Relaxed point defects in LiNbO2 (P63/mmc)

Each is one defect in a periodic cell, named by the atoms that it adds and removes. Nearby atoms may have rearranged, and its site needn't be the most stable one. Unless it was free, the lattice is the bulk crystal's, which may come from another functional.

One Nb vacancy (Li24Nb23O48, charge +1), loosely relaxed in r2SCAN:
95
Lattice="8.7097 5.0286 0 0 10.0571 0 0 0 10.4366" pbc="T T T"
Li 4.327 2.501 0.04
Li 2.875 5.016 0.04
Li 5.809 5.028 0.034
Li 4.382 7.531 0.036
Li 1.448 7.574 0.038
Li 5.83 10.04 0.037
Li 2.901 10.06 0.03
Li 8.709 10.057 0.032
Li 7.256 12.604 0.04
O 1.449 4.195 1.264
O 4.346 4.187 1.254
O 7.253 4.19 1.265
O 2.903 6.706 1.255
O 5.802 6.702 1.265
O 8.709 6.706 1.256
O 1.455 9.218 1.264
O 4.362 9.215 1.254
O 7.258 9.224 1.265
O 2.906 11.731 1.265
O 5.805 11.733 1.256
O 8.708 11.743 1.253
Nb 1.451 0.838 2.607
Nb 2.895 3.35 2.607
Nb 5.8 3.353 2.608
Nb 1.447 5.872 2.607
Nb 4.349 5.865 2.607
Nb 7.255 5.868 2.607
Nb 2.905 8.382 2.607
Nb 5.81 8.379 2.608
Nb 8.707 8.384 2.607
Nb 4.355 10.892 2.608
Nb 7.257 10.9 2.608
Nb 8.708 13.417 2.607
O 1.45 4.196 3.949
O 7.254 4.19 3.949
O 5.803 6.702 3.95
O 1.455 9.218 3.949
O 2.905 11.731 3.95
O -0.001 1.677 3.958
O 4.346 4.187 3.96
O 2.902 6.706 3.958
O 4.361 9.215 3.961
O 7.259 9.224 3.95
O 5.805 11.734 3.959
O 8.708 11.743 3.96
Li 4.328 2.501 5.175
Li 0.001 5.024 5.181
Li 2.875 5.014 5.174
Li 5.807 5.029 5.181
Li 4.383 7.53 5.178
Li 1.45 7.571 5.174
Li 5.832 10.038 5.179
Li 2.902 10.057 5.183
Li 7.257 12.601 5.175
Li 1.377 2.467 5.29
Li 8.703 5.111 5.285
Li 7.327 7.502 5.285
O 2.803 3.3 6.524
O 5.762 3.343 6.51
O 4.322 5.844 6.511
O 7.123 5.79 6.492
O 1.436 5.91 6.508
O 5.901 8.325 6.521
O 2.941 8.373 6.508
O 8.709 8.537 6.494
O 1.584 10.82 6.492
O 4.379 10.865 6.507
O 7.261 10.935 6.511
O 8.703 13.523 6.523
Nb 1.375 4.249 7.825
Nb 4.278 4.15 7.826
Nb 7.169 4.23 7.826
Nb 5.797 6.611 7.825
Nb 2.898 6.707 7.825
Nb 4.43 9.177 7.825
Nb 1.536 9.259 7.825
Nb 7.332 9.273 7.825
Nb 2.912 11.64 7.826
Nb 5.799 11.733 7.826
Nb 8.706 11.821 7.826
O 2.803 3.3 9.127
O 5.761 3.342 9.142
O 4.322 5.844 9.139
O 1.436 5.91 9.143
O 5.901 8.324 9.13
O 2.941 8.373 9.142
O 4.379 10.864 9.144
O 7.261 10.934 9.139
O 8.704 13.522 9.127
O 7.123 5.79 9.158
O 8.709 8.537 9.158
O 1.583 10.819 9.158
Li 0.002 0.088 10.36
Li 1.374 2.48 10.362
Li 7.325 7.501 10.366

One Nb vacancy (Li24Nb23O48, charge -1, atomic moments summing to 1.7 μB), relaxed in r2SCAN:
95
Lattice="8.7097 5.0286 0 0 10.0571 0 0 0 10.4366" pbc="T T T"
O 1.451 4.197 1.268
O 4.349 4.188 1.26
O 7.252 4.189 1.269
O -0.001 6.712 1.259
O 2.902 6.705 1.261
O 5.801 6.702 1.269
O 8.708 6.706 1.259
O 1.456 9.217 1.27
O 4.36 9.217 1.259
O 7.257 9.226 1.269
O 2.907 11.73 1.269
O 5.806 11.734 1.261
Nb 1.452 0.839 2.607
Nb 2.895 3.35 2.607
Nb 5.803 3.354 2.607
Nb 1.447 5.87 2.607
Nb 4.351 5.865 2.607
Nb 7.254 5.867 2.607
Nb 2.904 8.383 2.607
Nb 5.808 8.38 2.607
Nb 8.708 8.384 2.607
Nb 4.354 10.892 2.607
Nb 7.258 10.899 2.607
Nb 8.707 13.418 2.607
O 1.451 4.198 3.945
O 7.253 4.189 3.945
O 5.801 6.702 3.945
O 1.456 9.217 3.944
O 7.258 9.226 3.945
O 2.907 11.73 3.945
O 4.349 4.188 3.954
O 0 6.712 3.955
O 2.901 6.705 3.953
O 8.709 6.706 3.956
O 4.36 9.216 3.955
O 5.806 11.734 3.953
Li 4.325 2.503 5.218
Li 2.881 5.011 5.218
Li 5.811 5.034 5.225
Li 4.383 7.532 5.218
Li 1.448 7.568 5.216
Li 5.829 10.039 5.218
Li 8.708 10.05 5.225
Li 2.893 10.063 5.227
Li 7.26 12.597 5.216
Li 1.357 2.464 5.357
Li 8.703 5.13 5.354
Li 7.346 7.492 5.355
O 2.857 3.33 6.489
O 5.781 3.341 6.494
O 7.143 5.805 6.479
O 1.448 5.892 6.494
O 4.331 5.853 6.49
O 2.922 8.372 6.491
O 5.85 8.355 6.491
O 8.706 8.51 6.479
O 1.558 10.833 6.479
O 4.37 10.883 6.491
O 7.257 10.922 6.49
O 8.705 13.462 6.489
Nb 1.392 4.2 7.826
Nb 4.313 4.169 7.826
Nb 7.217 4.236 7.825
Nb 2.903 6.708 7.825
Nb 5.823 6.652 7.825
Nb 4.39 9.199 7.825
Nb 7.313 9.23 7.825
Nb 1.485 9.267 7.825
Nb 2.876 11.682 7.825
Nb 5.803 11.731 7.826
Nb 8.707 11.782 7.825
O 2.857 3.33 9.162
O 5.781 3.341 9.157
O 7.143 5.805 9.172
O 1.449 5.893 9.157
O 4.331 5.854 9.161
O 2.923 8.372 9.16
O 5.85 8.355 9.16
O 8.706 8.51 9.172
O 1.558 10.833 9.172
O 4.37 10.883 9.16
O 7.257 10.922 9.161
O 8.705 13.462 9.161
Li 1.358 2.47 10.295
Li 8.706 5.132 10.293
Li 7.345 7.492 10.296
Li 4.325 2.504 10.433
Li 2.881 5.012 10.433
Li 5.812 5.034 10.426
Li 4.382 7.532 10.433
Li 1.447 7.57 10.434
Li 5.828 10.04 10.433
Li 2.894 10.064 10.424
Li 8.707 10.052 10.425
Li 7.26 12.599 10.434

One Nb vacancy (Li24Nb23O48, charge -3), loosely relaxed in r2SCAN:
95
Lattice="8.7097 5.0286 0 0 10.0571 0 0 0 10.4366" pbc="T T T"
O 0 1.677 1.262
O 1.451 4.199 1.275
O 4.35 4.188 1.266
O 7.251 4.187 1.276
O 0 6.711 1.265
O 2.902 6.706 1.267
O 5.799 6.702 1.276
O 1.459 9.216 1.274
O 4.359 9.217 1.265
O 7.257 9.228 1.275
O 2.91 11.729 1.275
O 5.806 11.734 1.268
Nb 1.451 0.838 2.607
Nb 2.896 3.35 2.607
Nb 5.801 3.353 2.608
Nb 1.449 5.872 2.607
Nb 4.35 5.865 2.607
Nb 7.257 5.869 2.607
Nb 0 8.389 2.607
Nb 2.904 8.383 2.607
Nb 5.811 8.38 2.607
Nb 8.706 8.383 2.607
Nb 4.355 10.893 2.607
Nb 7.257 10.899 2.607
O 1.451 4.2 3.938
O 4.35 4.188 3.949
O 7.252 4.188 3.939
O 0 6.711 3.948
O 2.903 6.706 3.947
O 5.799 6.702 3.938
O 1.459 9.216 3.94
O 4.36 9.217 3.949
O 7.258 9.228 3.939
O 2.91 11.73 3.939
O 5.806 11.734 3.947
O 0.001 1.677 3.952
Li 4.327 2.505 5.259
Li 2.882 5.01 5.258
Li 5.813 5.036 5.268
Li 4.38 7.531 5.256
Li 1.446 7.571 5.258
Li 5.829 10.041 5.257
Li 8.707 10.044 5.268
Li 2.891 10.063 5.269
Li 7.262 12.598 5.257
Li 1.339 2.455 5.425
Li 8.701 5.15 5.421
Li 7.362 7.481 5.424
O 2.894 3.351 6.462
O 7.161 5.815 6.463
O 1.455 5.885 6.473
O 4.332 5.858 6.462
O 2.912 8.37 6.468
O 5.813 8.376 6.466
O 8.704 8.49 6.464
O 1.539 10.843 6.466
O 4.368 10.893 6.471
O 7.254 10.918 6.462
O 5.79 13.396 6.471
O 8.705 13.418 6.463
Nb 2.853 1.659 7.826
Nb 1.412 4.164 7.825
Nb 4.34 4.185 7.826
Nb 7.258 4.236 7.825
Nb 2.904 6.707 7.826
Nb 5.839 6.683 7.826
Nb 4.366 9.212 7.825
Nb 7.291 9.199 7.826
Nb 1.441 9.268 7.825
Nb 5.805 11.731 7.825
Nb 8.707 11.748 7.826
O 2.894 3.351 9.189
O 7.161 5.815 9.188
O 1.455 5.884 9.178
O 4.332 5.858 9.189
O 2.913 8.37 9.182
O 5.813 8.376 9.185
O 8.704 8.49 9.187
O 1.539 10.843 9.184
O 4.368 10.893 9.18
O 7.254 10.918 9.189
O 5.79 13.396 9.18
O 8.706 13.418 9.188
Li 1.34 2.46 10.226
Li 8.703 5.155 10.225
Li 7.36 7.482 10.227
Li 4.326 2.506 10.392
Li 2.881 5.011 10.393
Li 5.815 5.036 10.384
Li 4.379 7.531 10.394
Li 1.446 7.573 10.392
Li 5.829 10.042 10.394
Li 8.705 10.046 10.382
Li 2.891 10.064 10.382
Li 7.263 12.6 10.394

One Nb vacancy (Li24Nb23O48, charge -5), loosely relaxed in r2SCAN:
95
Lattice="8.7097 5.0286 0 0 10.0571 0 0 0 10.4366" pbc="T T T"
O 0.001 1.676 1.275
O 1.452 4.203 1.282
O 4.347 4.188 1.27
O 7.248 4.185 1.283
O 2.902 6.707 1.27
O 5.795 6.702 1.281
O 1.461 9.214 1.282
O 4.361 9.216 1.271
O 7.255 9.231 1.281
O 2.913 11.729 1.282
O 5.805 11.734 1.27
O 8.708 11.742 1.269
Nb 1.45 0.84 2.608
Nb 2.896 3.35 2.607
Nb 5.798 3.351 2.607
Nb 1.448 5.875 2.607
Nb 4.348 5.865 2.607
Nb 7.257 5.872 2.607
Nb -0.001 8.387 2.607
Nb 2.905 8.381 2.608
Nb 5.811 8.38 2.607
Nb 8.705 8.381 2.607
Nb 4.356 10.893 2.608
Nb 7.256 10.901 2.606
O 0 1.677 3.939
O 1.452 4.203 3.931
O 4.347 4.188 3.944
O 7.249 4.185 3.932
O 2.903 6.706 3.944
O 5.795 6.701 3.933
O 1.46 9.213 3.933
O 4.362 9.215 3.944
O 7.256 9.232 3.933
O 2.914 11.73 3.933
O 5.806 11.734 3.944
O 8.708 11.741 3.944
Li 4.324 2.502 5.291
Li 2.874 5.012 5.291
Li 5.812 5.038 5.299
Li 4.381 7.531 5.293
Li 1.447 7.574 5.292
Li 5.83 10.04 5.292
Li 8.704 10.046 5.299
Li 2.893 10.061 5.3
Li 7.256 12.602 5.291
Li 1.324 2.441 5.473
Li 8.707 5.169 5.469
Li 7.379 7.472 5.468
O 5.781 3.339 6.444
O 2.91 3.359 6.448
O 7.17 5.818 6.408
O 1.45 5.894 6.444
O 4.33 5.858 6.445
O 2.921 8.367 6.443
O 8.707 8.481 6.409
O 1.538 10.844 6.408
O 4.374 10.885 6.443
O 7.251 10.92 6.444
O 8.706 13.4 6.448
O 5.795 8.387 6.45
Nb 2.843 1.672 7.825
Nb 1.416 4.144 7.825
Nb 4.351 4.192 7.826
Nb 7.28 4.245 7.825
Nb 2.901 6.706 7.825
Nb 5.866 6.699 7.826
Nb 4.352 9.22 7.825
Nb 7.292 9.17 7.826
Nb 1.424 9.273 7.825
Nb 5.802 11.734 7.826
Nb 8.707 11.735 7.825
O 5.782 3.339 9.207
O 2.909 3.359 9.203
O 7.171 5.819 9.243
O 1.45 5.893 9.207
O 4.329 5.858 9.207
O 2.92 8.367 9.208
O 5.794 8.387 9.201
O 8.707 8.481 9.242
O 1.538 10.845 9.242
O 4.374 10.886 9.208
O 7.252 10.921 9.207
O 8.706 13.4 9.202
Li 1.324 2.445 10.177
Li 8.708 5.176 10.177
Li 7.377 7.474 10.183
Li 4.324 2.501 10.36
Li 2.875 5.013 10.359
Li 5.814 5.036 10.352
Li 4.38 7.53 10.359
Li 1.447 7.576 10.359
Li 5.831 10.04 10.359
Li 8.705 10.048 10.351
Li 2.893 10.062 10.351
Li 7.258 12.604 10.36

One Nb vacancy (Li24Nb23O48, charge -2, atomic moments summing to 0.9 μB), loosely relaxed in r2SCAN:
95
Lattice="8.7097 5.0286 0 0 10.0571 0 0 0 10.4366" pbc="T T T"
O 1.452 4.199 1.273
O 4.348 4.189 1.263
O 7.249 4.186 1.273
O -0.001 6.713 1.264
O 2.903 6.706 1.262
O 5.799 6.701 1.273
O 8.708 6.705 1.266
O 1.457 9.215 1.273
O 4.359 9.218 1.264
O 7.256 9.227 1.275
O 2.909 11.73 1.275
O 5.807 11.735 1.262
Nb 1.447 0.837 2.608
Nb -0.001 3.355 2.608
Nb 2.898 3.35 2.608
Nb 5.797 3.352 2.608
Nb 1.452 5.873 2.608
Nb 4.348 5.866 2.608
Nb 7.254 5.866 2.608
Nb 2.903 8.377 2.608
Nb 5.81 8.375 2.608
Nb 4.36 10.901 2.608
Nb 7.253 10.901 2.608
Nb 8.708 13.42 2.608
O 1.452 4.2 3.94
O 7.25 4.186 3.941
O -0.001 6.713 3.949
O 5.799 6.701 3.941
O 8.708 6.705 3.948
O 1.458 9.215 3.94
O 4.359 9.218 3.95
O 7.257 9.227 3.939
O 2.909 11.73 3.94
O 4.348 4.189 3.951
O 2.903 6.706 3.952
O 5.807 11.735 3.952
Li 4.326 2.504 5.238
Li 2.882 5.012 5.239
Li 5.81 5.037 5.245
Li 4.383 7.532 5.239
Li 1.446 7.568 5.236
Li 5.83 10.039 5.238
Li 8.705 10.049 5.243
Li 2.895 10.062 5.243
Li 7.26 12.596 5.238
Li 1.353 2.457 5.382
Li 8.707 5.137 5.38
Li 7.352 7.488 5.385
O 2.871 3.335 6.476
O 5.783 3.346 6.481
O 0 3.472 6.46
O 7.154 5.807 6.461
O 1.445 5.889 6.481
O 4.331 5.858 6.479
O 2.917 8.374 6.48
O 5.831 8.367 6.478
O 1.561 10.832 6.451
O 4.368 10.886 6.481
O 7.253 10.92 6.478
O 8.708 13.445 6.478
Nb 1.398 4.177 7.825
Nb 4.32 4.172 7.825
Nb 7.242 4.244 7.825
Nb 2.893 6.71 7.825
Nb 5.839 6.666 7.825
Nb 4.374 9.205 7.825
Nb 7.311 9.211 7.825
Nb 1.464 9.269 7.825
Nb 2.867 11.698 7.825
Nb 5.797 11.741 7.825
Nb 8.707 11.767 7.825
O 2.871 3.335 9.175
O 5.783 3.346 9.17
O 0 3.472 9.191
O 7.154 5.807 9.19
O 1.445 5.889 9.17
O 4.331 5.858 9.172
O 2.917 8.374 9.17
O 5.831 8.367 9.173
O 1.561 10.832 9.199
O 4.368 10.885 9.17
O 7.253 10.92 9.173
O 8.708 13.445 9.173
Li 0 0.111 10.268
Li 1.353 2.461 10.27
Li 7.351 7.488 10.267
Li 4.326 2.505 10.413
Li 2.882 5.014 10.411
Li 5.811 5.037 10.406
Li 4.383 7.532 10.412
Li 1.446 7.569 10.414
Li 5.83 10.039 10.412
Li 2.895 10.063 10.407
Li 8.703 10.051 10.407
Li 7.26 12.598 10.412

One Nb vacancy (Li24Nb23O48, charge -4, atomic moments summing to 0.9 μB), loosely relaxed in r2SCAN:
95
Lattice="8.7097 5.0286 0 0 10.0571 0 0 0 10.4366" pbc="T T T"
O 0 1.677 1.27
O 1.452 4.2 1.278
O 4.349 4.188 1.268
O 7.25 4.186 1.278
O -0.001 6.712 1.268
O 2.902 6.706 1.269
O 5.797 6.702 1.279
O 1.459 9.215 1.278
O 4.36 9.217 1.268
O 7.256 9.229 1.277
O 2.911 11.73 1.279
O 5.806 11.734 1.269
Nb 1.449 0.838 2.607
Nb 2.896 3.351 2.607
Nb 5.8 3.353 2.607
Nb 1.449 5.872 2.607
Nb 4.349 5.864 2.607
Nb 7.257 5.869 2.607
Nb -0.001 8.389 2.607
Nb 2.904 8.382 2.607
Nb 5.812 8.38 2.607
Nb 8.705 8.382 2.607
Nb 4.356 10.893 2.607
Nb 7.256 10.899 2.607
O 0 1.677 3.945
O 1.452 4.201 3.935
O 4.349 4.188 3.946
O 7.25 4.186 3.936
O -0.001 6.712 3.946
O 2.903 6.706 3.945
O 5.797 6.701 3.935
O 1.459 9.214 3.937
O 4.36 9.216 3.946
O 7.257 9.23 3.936
O 2.911 11.73 3.936
O 5.806 11.734 3.945
Li 4.325 2.503 5.276
Li 2.879 5.011 5.275
Li 5.814 5.037 5.285
Li 4.381 7.531 5.275
Li 1.446 7.574 5.276
Li 5.83 10.04 5.275
Li 8.706 10.045 5.285
Li 2.891 10.063 5.285
Li 7.26 12.6 5.275
Li 8.704 5.161 5.449
Li 7.371 7.476 5.448
Li 1.332 2.45 5.451
O 7.165 5.818 6.438
O 8.705 8.485 6.438
O 1.538 10.845 6.436
O 2.903 3.356 6.455
O 1.453 5.889 6.459
O 4.332 5.859 6.454
O 2.916 8.369 6.456
O 5.804 8.382 6.458
O 4.371 10.889 6.457
O 7.253 10.918 6.454
O 5.787 13.396 6.458
O 8.706 13.408 6.456
Nb 2.847 1.668 7.825
Nb 1.416 4.153 7.825
Nb 4.347 4.188 7.826
Nb 7.271 4.238 7.826
Nb 2.902 6.707 7.825
Nb 5.852 6.692 7.826
Nb 4.358 9.217 7.825
Nb 7.291 9.184 7.826
Nb 1.431 9.271 7.825
Nb 5.804 11.733 7.825
Nb 8.707 11.74 7.825
O 2.903 3.356 9.196
O 7.165 5.818 9.214
O 1.453 5.888 9.192
O 4.332 5.859 9.197
O 2.916 8.369 9.194
O 5.804 8.382 9.193
O 8.705 8.485 9.213
O 1.538 10.844 9.214
O 4.37 10.889 9.193
O 7.253 10.918 9.197
O 5.787 13.396 9.193
O 8.706 13.408 9.195
Li 1.333 2.451 10.2
Li 8.705 5.164 10.2
Li 7.37 7.477 10.203
Li 4.325 2.503 10.375
Li 2.878 5.012 10.375
Li 5.814 5.037 10.367
Li 4.381 7.531 10.376
Li 1.446 7.574 10.374
Li 5.83 10.04 10.375
Li 8.705 10.046 10.366
Li 2.891 10.064 10.366
Li 7.26 12.601 10.376

One O vacancy (Li24Nb24O47, charge -2), loosely relaxed in r2SCAN:
95
Lattice="8.7097 5.0286 0 0 10.0571 0 0 0 10.4366" pbc="T T T"
Li 2.889 5.018 0.038
Li 5.805 5.03 0.033
Li 1.454 7.543 0.038
Li 4.34 7.546 0.033
Li 7.167 7.588 0.04
Li 2.884 10.056 0.047
Li 5.792 10.067 0.032
Li 8.7 10.058 0.031
Li 4.352 12.563 0.039
Li 7.258 12.588 0.037
Li 1.511 2.524 0.051
Li 0.029 10.008 0.052
O 1.416 4.183 1.224
O 4.334 4.175 1.247
O 7.247 4.222 1.224
O 0.002 6.73 1.246
O 2.891 6.699 1.242
O 5.765 6.726 1.221
O 1.482 9.217 1.234
O 4.348 9.224 1.242
O 7.219 9.242 1.222
O 2.922 11.711 1.235
O 5.808 11.746 1.241
Nb 2.868 3.309 2.616
Nb 5.811 3.372 2.604
Nb 1.435 5.853 2.603
Nb 4.333 5.854 2.601
Nb 7.238 5.933 2.566
Nb 0.02 8.435 2.613
Nb 2.906 8.376 2.617
Nb 5.784 8.392 2.614
Nb 8.639 8.358 2.565
Nb 4.364 10.899 2.617
Nb 7.258 10.918 2.601
Nb 1.48 10.882 2.652
O 1.47 4.176 3.977
O 4.361 4.18 3.963
O 0.01 6.706 3.961
O 2.899 6.684 3.966
O 5.778 6.704 3.981
O 8.689 6.715 3.959
O 1.467 9.169 4.015
O 4.352 9.221 3.985
O 7.244 9.243 3.98
O 2.956 11.744 4.016
O 5.825 11.746 3.968
O 7.282 14.235 3.979
Li 1.441 2.523 5.167
Li 4.36 2.521 5.183
Li 0.007 5.01 5.16
Li 2.901 5.01 5.174
Li 5.824 5.03 5.161
Li 8.699 5.032 5.166
Li 1.447 7.535 5.181
Li 4.355 7.536 5.186
Li 7.258 7.546 5.171
Li 2.897 10.061 5.179
Li 5.812 10.061 5.186
Li 7.274 12.582 5.174
O 1.447 0.841 6.49
O 2.902 3.355 6.494
O 5.805 3.356 6.49
O 1.448 5.866 6.489
O 4.351 5.866 6.488
O 7.256 5.869 6.491
O 2.902 8.38 6.491
O 5.803 8.384 6.488
O 8.706 8.382 6.49
O 4.355 10.898 6.492
O 7.256 10.899 6.488
O 8.707 13.409 6.494
Nb 2.902 1.676 7.828
Nb 1.449 4.189 7.83
Nb 4.356 4.193 7.828
Nb 7.258 4.194 7.83
Nb 2.903 6.704 7.827
Nb 5.805 6.706 7.826
Nb 8.708 6.706 7.831
Nb 1.451 9.221 7.827
Nb 4.352 9.221 7.826
Nb 7.258 9.221 7.827
Nb 5.808 11.735 7.827
Nb 8.708 11.732 7.827
O 1.446 0.841 9.175
O 2.905 3.354 9.167
O 5.806 3.354 9.167
O 1.449 5.867 9.166
O 4.351 5.868 9.166
O 7.257 5.875 9.173
O 0 8.379 9.166
O 2.9 8.381 9.165
O 5.796 8.387 9.162
O 8.703 8.378 9.172
O 4.355 10.898 9.164
O 7.256 10.898 9.166

One O vacancy (Li24Nb24O47, charge -1, atomic moments summing to 0.9 μB), loosely relaxed in r2SCAN:
95
Lattice="8.7097 5.0286 0 0 10.0571 0 0 0 10.4366" pbc="T T T"
Li 4.355 2.514 0.02
Li 1.516 2.569 0.018
Li 0.003 5.021 0.022
Li 2.907 5.036 0.018
Li 5.816 5.026 0.023
Li 1.45 7.539 0.019
Li 4.353 7.538 0.022
Li 7.19 7.578 0.022
Li 2.888 10.061 0.022
Li 5.807 10.06 0.022
Li 7.252 12.564 0.018
Li 8.696 15.006 0.017
O 2.892 1.681 1.244
O 1.464 4.207 1.245
O 1.442 9.229 1.243
O 5.801 11.729 1.25
O 7.247 14.23 1.247
O 4.352 4.192 1.255
O 2.905 6.712 1.25
O 5.815 6.686 1.253
O 4.363 9.214 1.255
O 7.279 9.218 1.253
O 8.707 11.737 1.255
Nb 1.416 0.86 2.576
Nb 0.032 3.352 2.613
Nb 2.895 3.363 2.611
Nb 7.268 5.84 2.618
Nb 1.455 5.876 2.61
Nb 4.356 5.871 2.611
Nb 2.905 8.386 2.604
Nb 5.833 8.362 2.605
Nb 4.352 10.892 2.605
Nb 7.254 10.894 2.61
Nb 5.798 13.402 2.611
Nb 8.695 13.416 2.61
O 4.353 9.22 3.946
O 0.005 1.674 3.967
O 2.9 1.685 3.957
O 1.469 4.211 3.981
O 4.352 4.197 3.963
O 2.901 6.716 3.959
O 5.788 6.725 3.973
O 1.442 9.216 3.957
O 7.233 9.223 3.97
O 5.796 11.728 3.959
O 8.703 11.733 3.96
O 7.248 14.22 3.983
Li 1.446 2.517 5.192
Li 4.338 2.515 5.194
Li 2.9 5.032 5.2
Li 5.808 5.037 5.19
Li 8.706 5.031 5.191
Li 4.357 7.55 5.195
Li 7.26 7.544 5.185
Li 1.443 7.556 5.192
Li 8.702 10.05 5.187
Li 2.887 10.066 5.182
Li 5.802 10.052 5.195
Li 7.254 12.571 5.199
O 1.447 0.84 6.493
O 2.899 3.353 6.491
O 5.802 3.353 6.488
O 1.448 5.869 6.488
O 4.35 5.869 6.488
O 7.254 5.871 6.489
O 2.9 8.386 6.485
O 5.799 8.387 6.491
O 8.703 8.382 6.488
O 4.349 10.896 6.486
O 7.254 10.897 6.487
O 8.708 13.412 6.49
Nb 1.444 4.19 7.827
Nb 4.353 4.191 7.826
Nb 7.256 4.194 7.826
Nb 2.901 6.713 7.826
Nb 5.802 6.711 7.827
Nb 8.707 6.709 7.831
Nb 1.455 9.22 7.828
Nb 4.348 9.222 7.828
Nb 7.253 9.22 7.828
Nb 2.901 11.73 7.828
Nb 5.801 11.732 7.826
Nb 8.708 11.735 7.826
O 1.441 0.843 9.177
O 2.902 3.358 9.166
O 5.803 3.353 9.167
O 1.448 5.869 9.166
O 4.35 5.869 9.167
O 7.256 5.871 9.175
O 2.898 8.384 9.17
O 5.799 8.386 9.171
O 8.705 8.38 9.177
O 4.35 10.898 9.169
O 7.254 10.897 9.167
O 8.705 13.407 9.166

One interstitial Li atom (Li25Nb24O48, charge +1), loosely relaxed in r2SCAN:
97
Lattice="8.7097 5.0286 0 0 10.0571 0 0 0 10.4366" pbc="T T T"
Li 5.74 5.022 0.003
Li 2.936 5.089 0.003
Li 4.394 7.486 0.003
Li 5.865 10.054 0.003
Li 8.675 10.121 0.004
Li 7.22 12.516 0.002
Li 1.45 0.85 0.364
O 0.043 1.653 1.295
O 2.86 1.654 1.295
O 1.454 4.216 1.285
O 4.347 4.187 1.277
O 7.239 4.181 1.283
O 0.001 6.715 1.275
O 2.904 6.716 1.272
O 5.816 6.7 1.274
O 4.376 9.21 1.286
O 7.268 9.217 1.276
O 1.454 9.274 1.293
O 5.798 11.73 1.273
Nb 0.005 3.36 2.629
Nb 2.9 3.359 2.629
Nb 1.456 5.875 2.622
Nb 4.353 5.872 2.619
Nb 7.251 5.862 2.627
Nb 2.906 8.378 2.627
Nb 5.812 8.375 2.622
Nb 4.36 10.899 2.628
Nb 7.253 10.902 2.619
Nb 5.805 13.405 2.621
Nb 8.702 13.412 2.627
Nb 1.448 0.842 2.737
O 2.928 1.692 3.996
O 1.454 4.202 3.965
O 4.356 4.195 3.956
O 7.251 4.187 3.964
O 2.907 6.706 3.959
O 5.805 6.702 3.958
O 8.684 6.72 3.996
O 1.453 9.193 3.994
O 4.363 9.217 3.963
O 7.26 9.225 3.956
O 5.81 11.733 3.959
O 8.708 11.734 3.955
Li 1.451 2.534 5.243
Li 4.356 2.516 5.225
Li 2.907 5.033 5.222
Li 5.799 5.028 5.223
Li 8.691 5.018 5.241
Li 1.45 7.54 5.224
Li 4.357 7.538 5.222
Li 7.254 7.544 5.225
Li 2.921 10.047 5.242
Li 5.812 10.058 5.222
Li 8.706 10.062 5.222
Li 7.256 12.565 5.222
O 1.449 0.836 6.468
O 2.905 3.357 6.479
O 1.451 5.87 6.48
O 4.353 5.866 6.484
O 7.248 5.865 6.477
O 2.905 8.373 6.476
O 5.809 8.378 6.481
O 8.702 8.385 6.476
O 4.36 10.894 6.478
O 7.256 10.892 6.483
O 5.801 13.404 6.481
O 8.702 13.401 6.477
Nb 1.447 4.195 7.808
Nb 4.359 4.19 7.822
Nb 7.249 4.186 7.808
Nb 2.905 6.704 7.822
Nb 5.805 6.702 7.822
Nb 8.703 6.706 7.803
Nb 1.45 9.21 7.803
Nb 4.359 9.213 7.809
Nb 7.259 9.218 7.822
Nb 2.905 11.732 7.805
Nb 5.809 11.73 7.823
Nb 8.709 11.728 7.821
O 1.448 10.891 9.098
O -0.001 3.356 9.167
O 2.899 3.357 9.165
O 1.451 5.864 9.169
O 4.353 5.866 9.174
O 7.252 5.86 9.166
O 2.906 8.377 9.166
O 5.805 8.38 9.169
O 4.356 10.889 9.167
O 7.257 10.892 9.174
O 5.806 13.407 9.17
O 8.701 13.406 9.165
Li 4.362 2.518 10.433
Li 1.451 2.96 10.365
Li 1.448 7.525 10.431
Li 7.244 7.551 10.433
Li 3.27 9.833 10.369
Li 8.337 14.867 10.365
